Relaxed structures from a DFT study of Zn(C2H5)(dmap) adsorbed on Ni(111)

They can include metastable forms and reference structures, such as a clean host or a free molecule. Learned potentials proposed many of the starting structures, and made any amorphous part.

A slab (C7H17NNi100OZn, net moment 63.9 μB), relaxed in rev-vdW-DF2 with the first 50 atoms held:
127
Lattice="12.3637 0 0 -6.1818 10.7072 0 0 0 25" pbc="T T F"
Ni 0 0 6
Ni 2.473 0 6
Ni 4.946 0 6
Ni 7.418 0 6
Ni 9.891 0 6
Ni -1.236 2.141 6
Ni 1.236 2.141 6
Ni 3.709 2.141 6
Ni 6.182 2.141 6
Ni 8.655 2.141 6
Ni -2.473 4.283 6
Ni 0 4.283 6
Ni 2.473 4.283 6
Ni 4.946 4.283 6
Ni 7.418 4.283 6
Ni -3.709 6.424 6
Ni -1.236 6.424 6
Ni 1.236 6.424 6
Ni 3.709 6.424 6
Ni 6.182 6.424 6
Ni -4.946 8.566 6
Ni -2.473 8.566 6
Ni 0 8.566 6
Ni 2.473 8.566 6
Ni 4.946 8.566 6
Ni 0 1.428 8.019
Ni 2.473 1.428 8.019
Ni 4.946 1.428 8.019
Ni 7.418 1.428 8.019
Ni 9.891 1.428 8.019
Ni -1.236 3.569 8.019
Ni 1.236 3.569 8.019
Ni 3.709 3.569 8.019
Ni 6.182 3.569 8.019
Ni 8.655 3.569 8.019
Ni -2.473 5.71 8.019
Ni 0 5.71 8.019
Ni 2.473 5.71 8.019
Ni 4.946 5.71 8.019
Ni 7.418 5.71 8.019
Ni -3.709 7.852 8.019
Ni -1.236 7.852 8.019
Ni 1.236 7.852 8.019
Ni 3.709 7.852 8.019
Ni 6.182 7.852 8.019
Ni -4.946 9.993 8.019
Ni -2.473 9.993 8.019
Ni 0 9.993 8.019
Ni 2.473 9.993 8.019
Ni 4.946 9.993 8.019
Ni 1.239 0.716 10.021
Ni 3.71 0.717 10.03
Ni 6.181 0.717 10.029
Ni 8.659 0.719 10.035
Ni 11.125 0.72 10.041
Ni 2.471 2.855 10.029
Ni 4.947 2.857 10.032
Ni -1.234 4.995 10.027
Ni 1.239 4.995 10.024
Ni 3.709 4.995 10.034
Ni 6.183 4.993 10.033
Ni 8.656 4.994 10.034
Ni -2.474 7.139 10.033
Ni 0.001 7.137 10.029
Ni 2.478 7.139 10.027
Ni 4.946 7.138 10.03
Ni 7.418 7.136 10.032
Ni -3.71 9.28 10.035
Ni -1.236 9.28 10.035
Ni 1.239 9.278 10.028
Ni 6.181 9.278 10.028
Ni -0.017 2.842 10.067
Ni 7.436 2.847 10.065
Ni 9.897 2.849 10.054
Ni 3.712 9.297 10.056
Ni 2.478 0.002 12.028
Ni 4.932 0.002 12.034
Ni 1.262 2.138 12.038
Ni 3.706 2.144 12.036
Ni 6.158 2.146 12.032
Ni -2.477 4.334 12.021
Ni 0.007 4.321 12.019
Ni 2.479 4.283 12.032
Ni 4.94 4.287 12.035
Ni 7.405 4.301 12.034
Ni -3.716 6.436 12.036
Ni -1.24 6.443 12.027
Ni 1.238 6.437 12.019
Ni 3.706 6.423 12.033
Ni 6.178 6.426 12.034
Ni 4.95 8.548 12.028
Ni -4.943 8.56 12.034
Ni -2.477 8.57 12.036
Ni -0.009 8.563 12.033
Ni 2.464 8.551 12.028
Ni -6.141 10.683 12.001
Ni 1.19 10.686 12.005
Ni 8.598 2.173 12.096
Ni 3.705 10.649 12.067
Ni -1.175 2.174 12.16
O 9.868 1.388 13.385
Zn 0.233 3.103 14.135
H 5.248 10.555 14.436
H 1.33 0.177 14.589
H 0.368 5.62 14.647
C 9.863 1.253 14.827
H 2.763 4.825 14.844
H 7.714 1.022 14.856
H 2.435 10.19 14.892
H 9.854 2.286 15.224
C 8.606 0.521 15.262
C 11.136 0.521 15.263
C 0.619 4.74 15.26
C 1.166 0.617 15.585
N -0.083 1.408 15.576
C 2.078 4.794 15.709
H 2.016 1.272 15.822
H -0.081 4.731 16.112
H 4.746 10.592 16.146
H 2.373 3.922 16.317
H 2.286 5.695 16.314
H -5.07 10.514 16.337
H 8.534 0.506 16.36
C -0.279 2.01 16.909
H -1.198 2.611 16.926
H 0.567 2.665 17.148
H -0.354 1.218 17.678

A slab (C7H17NNi100OZn, net moment 64 μB), relaxed in rev-vdW-DF2 with the first 50 atoms held:
127
Lattice="12.3637 0 0 -6.1818 10.7072 0 0 0 25" pbc="T T F"
Ni 0 0 6
Ni 2.473 0 6
Ni 4.946 0 6
Ni 7.418 0 6
Ni 9.891 0 6
Ni -1.236 2.141 6
Ni 1.236 2.141 6
Ni 3.709 2.141 6
Ni 6.182 2.141 6
Ni 8.655 2.141 6
Ni -2.473 4.283 6
Ni 0 4.283 6
Ni 2.473 4.283 6
Ni 4.946 4.283 6
Ni 7.418 4.283 6
Ni -3.709 6.424 6
Ni -1.236 6.424 6
Ni 1.236 6.424 6
Ni 3.709 6.424 6
Ni 6.182 6.424 6
Ni -4.946 8.566 6
Ni -2.473 8.566 6
Ni 0 8.566 6
Ni 2.473 8.566 6
Ni 4.946 8.566 6
Ni 0 1.428 8.019
Ni 2.473 1.428 8.019
Ni 4.946 1.428 8.019
Ni 7.418 1.428 8.019
Ni 9.891 1.428 8.019
Ni -1.236 3.569 8.019
Ni 1.236 3.569 8.019
Ni 3.709 3.569 8.019
Ni 6.182 3.569 8.019
Ni 8.655 3.569 8.019
Ni -2.473 5.71 8.019
Ni 0 5.71 8.019
Ni 2.473 5.71 8.019
Ni 4.946 5.71 8.019
Ni 7.418 5.71 8.019
Ni -3.709 7.852 8.019
Ni -1.236 7.852 8.019
Ni 1.236 7.852 8.019
Ni 3.709 7.852 8.019
Ni 6.182 7.852 8.019
Ni -4.946 9.993 8.019
Ni -2.473 9.993 8.019
Ni 0 9.993 8.019
Ni 2.473 9.993 8.019
Ni 4.946 9.993 8.019
Ni 1.239 0.715 10.028
Ni 3.71 0.714 10.032
Ni 6.182 0.715 10.032
Ni 8.659 0.721 10.05
Ni 11.125 0.713 10.036
Ni 2.473 2.857 10.03
Ni 4.949 2.855 10.031
Ni 9.89 2.851 10.038
Ni -1.232 4.997 10.025
Ni 1.238 4.996 10.029
Ni 3.709 4.998 10.031
Ni 6.18 4.995 10.022
Ni 8.653 4.995 10.023
Ni -2.473 7.135 10.037
Ni 0 7.136 10.036
Ni 2.473 7.141 10.031
Ni 4.943 7.139 10.03
Ni 7.42 7.134 10.032
Ni -3.707 9.278 10.036
Ni -1.235 9.278 10.037
Ni 1.238 9.279 10.033
Ni 6.182 9.274 10.029
Ni -0.013 2.847 10.054
Ni 7.436 2.844 10.064
Ni 3.708 9.301 10.064
Ni 1.256 2.144 12.027
Ni 3.706 2.143 12.033
Ni 6.158 2.143 12.035
Ni -2.468 4.327 12.014
Ni 0.01 4.301 12.02
Ni 2.472 4.287 12.033
Ni 4.931 4.285 12.025
Ni 7.39 4.296 12.017
Ni -3.71 6.429 12.045
Ni -1.234 6.432 12.042
Ni 1.235 6.425 12.035
Ni 3.703 6.422 12.033
Ni 6.169 6.428 12.022
Ni -4.941 8.558 12.032
Ni -2.476 8.564 12.039
Ni -0.008 8.56 12.039
Ni 2.461 8.552 12.033
Ni 4.949 8.551 12.029
Ni -6.142 10.682 12.007
Ni -3.703 10.706 12.035
Ni -1.249 10.706 12.035
Ni 1.192 10.688 12.018
Ni -1.185 2.166 12.064
Ni 8.601 2.186 12.127
Ni 3.704 10.656 12.096
O 9.921 1.445 13.385
Zn 8.656 4.787 14.107
H -0.741 2.856 14.434
H 6.375 5.801 14.613
H -0.652 5.124 14.682
C 10.037 1.475 14.833
H 11.665 0.05 14.941
H 3.858 10.021 14.93
H -4.402 7.751 14.96
H 9.006 1.584 15.215
C 10.632 0.16 15.31
C -1.457 2.664 15.254
C 7.263 5.701 15.259
N -2.171 3.929 15.552
C -1.172 5.016 15.647
C 7.695 7.069 15.785
H -1.676 5.964 15.882
H -0.863 2.388 16.149
H 6.987 5.009 16.073
H 10.644 0.122 16.41
H -0.429 4.798 16.438
H 6.886 7.557 16.359
H -3.792 7.014 16.452
H 8.714 3.035 16.789
C 9.495 3.804 16.847
H 9.022 4.758 17.106
H 10.213 3.528 17.643

A slab (C7H17NNi100OZn, net moment 64 μB), relaxed in rev-vdW-DF2 with the first 50 atoms held:
127
Lattice="12.3637 0 0 -6.1818 10.7072 0 0 0 25" pbc="T T F"
Ni 0 0 6
Ni 2.473 0 6
Ni 4.946 0 6
Ni 7.418 0 6
Ni 9.891 0 6
Ni -1.236 2.141 6
Ni 1.236 2.141 6
Ni 3.709 2.141 6
Ni 6.182 2.141 6
Ni 8.655 2.141 6
Ni -2.473 4.283 6
Ni 0 4.283 6
Ni 2.473 4.283 6
Ni 4.946 4.283 6
Ni 7.418 4.283 6
Ni -3.709 6.424 6
Ni -1.236 6.424 6
Ni 1.236 6.424 6
Ni 3.709 6.424 6
Ni 6.182 6.424 6
Ni -4.946 8.566 6
Ni -2.473 8.566 6
Ni 0 8.566 6
Ni 2.473 8.566 6
Ni 4.946 8.566 6
Ni 0 1.428 8.019
Ni 2.473 1.428 8.019
Ni 4.946 1.428 8.019
Ni 7.418 1.428 8.019
Ni 9.891 1.428 8.019
Ni -1.236 3.569 8.019
Ni 1.236 3.569 8.019
Ni 3.709 3.569 8.019
Ni 6.182 3.569 8.019
Ni 8.655 3.569 8.019
Ni -2.473 5.71 8.019
Ni 0 5.71 8.019
Ni 2.473 5.71 8.019
Ni 4.946 5.71 8.019
Ni 7.418 5.71 8.019
Ni -3.709 7.852 8.019
Ni -1.236 7.852 8.019
Ni 1.236 7.852 8.019
Ni 3.709 7.852 8.019
Ni 6.182 7.852 8.019
Ni -4.946 9.993 8.019
Ni -2.473 9.993 8.019
Ni 0 9.993 8.019
Ni 2.473 9.993 8.019
Ni 4.946 9.993 8.019
Ni 1.236 0.71 10.031
Ni 3.712 0.712 10.031
Ni 6.18 0.712 10.037
Ni 8.651 0.719 10.036
Ni 11.123 0.712 10.026
Ni 0.001 2.852 10.028
Ni 2.475 2.853 10.035
Ni 4.949 2.853 10.033
Ni 7.42 2.861 10.036
Ni 9.887 2.855 10.025
Ni -1.236 4.993 10.026
Ni 1.241 4.997 10.032
Ni 3.714 4.996 10.034
Ni 6.184 4.994 10.027
Ni -2.476 7.136 10.05
Ni 0.002 7.139 10.029
Ni 2.475 7.141 10.03
Ni 4.947 7.139 10.028
Ni 7.426 7.133 10.038
Ni -3.697 9.273 10.043
Ni 1.233 9.283 10.032
Ni 3.704 9.282 10.029
Ni 6.18 9.28 10.02
Ni 8.652 5.02 10.073
Ni -1.255 9.266 10.071
Ni 2.469 0.019 12.017
Ni 4.944 0.005 12.033
Ni 7.416 0.003 12.037
Ni 9.884 0.004 12.031
Ni 12.352 0.01 12.029
Ni 1.238 2.14 12.034
Ni 3.711 2.144 12.036
Ni 6.181 2.145 12.041
Ni 8.646 2.141 12.038
Ni 11.131 2.132 12.015
Ni -2.451 4.262 12.022
Ni 0.02 4.27 12.022
Ni 2.479 4.28 12.036
Ni 4.944 4.278 12.03
Ni -1.18 6.399 12.003
Ni 1.253 6.422 12.032
Ni 3.703 6.425 12.028
Ni 6.155 6.419 12.008
Ni 0.019 8.569 12.029
Ni 2.471 8.569 12.032
Ni 4.926 8.574 12.024
Ni 7.36 8.6 11.987
Ni 7.408 4.281 12.056
Ni -2.462 8.559 12.145
Ni 8.639 6.435 12.161
O -3.07 7.503 13.703
Zn 8.803 4.81 14.125
H 6.191 6.835 14.281
H -4.795 8.459 14.401
H -2.92 10.06 14.519
H -1.125 4.027 14.564
H 9.922 1.866 14.697
C -3.808 8.106 14.779
H 5.643 5.293 14.977
C -2.043 3.959 15.169
C 6.198 6.215 15.194
C -3.039 9.307 15.315
C 10.049 2.515 15.581
N 7.579 5.881 15.584
H -2.036 9.002 15.65
C -4.01 7.101 15.915
H -1.893 4.621 16.042
H 5.687 6.773 16.002
H 10.886 2.095 16.168
H 9.136 2.409 16.189
H -3.577 9.776 16.154
H -3.017 6.778 16.268
H 6.986 4.083 16.524
C 7.525 5.007 16.775
H 7.848 7.625 16.753
H 8.541 4.752 17.101
H 6.996 5.515 17.603

A slab (C7H17NNi100OZn, net moment 64.1 μB), relaxed in rev-vdW-DF2 with the first 50 atoms held:
127
Lattice="12.3637 0 0 -6.1818 10.7072 0 0 0 25" pbc="T T F"
Ni 0 0 6
Ni 2.473 0 6
Ni 4.946 0 6
Ni 7.418 0 6
Ni 9.891 0 6
Ni -1.236 2.141 6
Ni 1.236 2.141 6
Ni 3.709 2.141 6
Ni 6.182 2.141 6
Ni 8.655 2.141 6
Ni -2.473 4.283 6
Ni 0 4.283 6
Ni 2.473 4.283 6
Ni 4.946 4.283 6
Ni 7.418 4.283 6
Ni -3.709 6.424 6
Ni -1.236 6.424 6
Ni 1.236 6.424 6
Ni 3.709 6.424 6
Ni 6.182 6.424 6
Ni -4.946 8.566 6
Ni -2.473 8.566 6
Ni 0 8.566 6
Ni 2.473 8.566 6
Ni 4.946 8.566 6
Ni 0 1.428 8.019
Ni 2.473 1.428 8.019
Ni 4.946 1.428 8.019
Ni 7.418 1.428 8.019
Ni 9.891 1.428 8.019
Ni -1.236 3.569 8.019
Ni 1.236 3.569 8.019
Ni 3.709 3.569 8.019
Ni 6.182 3.569 8.019
Ni 8.655 3.569 8.019
Ni -2.473 5.71 8.019
Ni 0 5.71 8.019
Ni 2.473 5.71 8.019
Ni 4.946 5.71 8.019
Ni 7.418 5.71 8.019
Ni -3.709 7.852 8.019
Ni -1.236 7.852 8.019
Ni 1.236 7.852 8.019
Ni 3.709 7.852 8.019
Ni 6.182 7.852 8.019
Ni -4.946 9.993 8.019
Ni -2.473 9.993 8.019
Ni 0 9.993 8.019
Ni 2.473 9.993 8.019
Ni 4.946 9.993 8.019
Ni 1.234 0.711 10.028
Ni 3.708 0.712 10.031
Ni 6.181 0.714 10.034
Ni 8.656 0.714 10.034
Ni 11.131 0.716 10.031
Ni 2.471 2.852 10.018
Ni 4.947 2.858 10.03
Ni 7.419 2.857 10.034
Ni 9.893 2.857 10.03
Ni 3.711 5 10.03
Ni 6.184 4.997 10.035
Ni 8.661 4.997 10.035
Ni -2.471 7.134 10.034
Ni 0.001 7.137 10.026
Ni 2.482 7.139 10.023
Ni 4.942 7.135 10.044
Ni 7.417 7.136 10.035
Ni -3.711 9.277 10.032
Ni -1.24 9.28 10.03
Ni 1.238 9.279 10.032
Ni 3.713 9.28 10.033
Ni 6.182 9.276 10.033
Ni 0.002 2.872 10.06
Ni -1.215 4.987 10.074
Ni 1.227 4.991 10.051
Ni 4.94 0.005 12.034
Ni 7.412 0.008 12.033
Ni 9.888 0.003 12.033
Ni 1.244 2.118 12.009
Ni 3.71 2.138 12.015
Ni 6.178 2.144 12.032
Ni 8.645 2.142 12.032
Ni 11.109 2.13 12.019
Ni 2.497 4.275 12.004
Ni 4.947 4.285 12.035
Ni 7.414 4.284 12.036
Ni 9.877 4.283 12.03
Ni -1.25 6.444 12.026
Ni 6.178 6.425 12.039
Ni 8.647 6.428 12.035
Ni 1.235 6.465 11.998
Ni -2.48 8.572 12.033
Ni -0.015 8.584 12.019
Ni 2.474 8.583 12.024
Ni 4.943 8.565 12.035
Ni 7.413 8.566 12.034
Ni -3.713 10.703 12.032
Ni 6.177 10.702 12.031
Ni 3.704 6.413 12.065
Ni 0.006 4.276 12.23
O 0.344 4.363 14.13
Zn 2.043 5.55 14.186
H 2.075 8.203 14.292
H 0.938 2.377 14.382
H 3.101 2.478 14.49
H 10.831 2.456 14.508
C 0.446 3.204 14.951
H 4.489 3.47 14.985
C 1.894 7.397 15.026
H -0.283 7.549 14.96
C 3.54 3.038 15.329
C -0.929 2.727 15.392
H 2.737 7.439 15.737
C 0.537 7.576 15.697
N 2.631 4.117 15.76
H -1.458 3.528 15.932
H -0.856 1.837 16.036
H 3.737 2.338 16.165
C 1.311 3.571 16.158
H 0.472 8.546 16.224
H 0.324 6.788 16.438
H 4.203 5.274 16.561
H 0.784 4.354 16.727
H 1.446 2.692 16.819
C 3.249 4.838 16.887
H 2.586 5.645 17.224
H 3.442 4.152 17.733
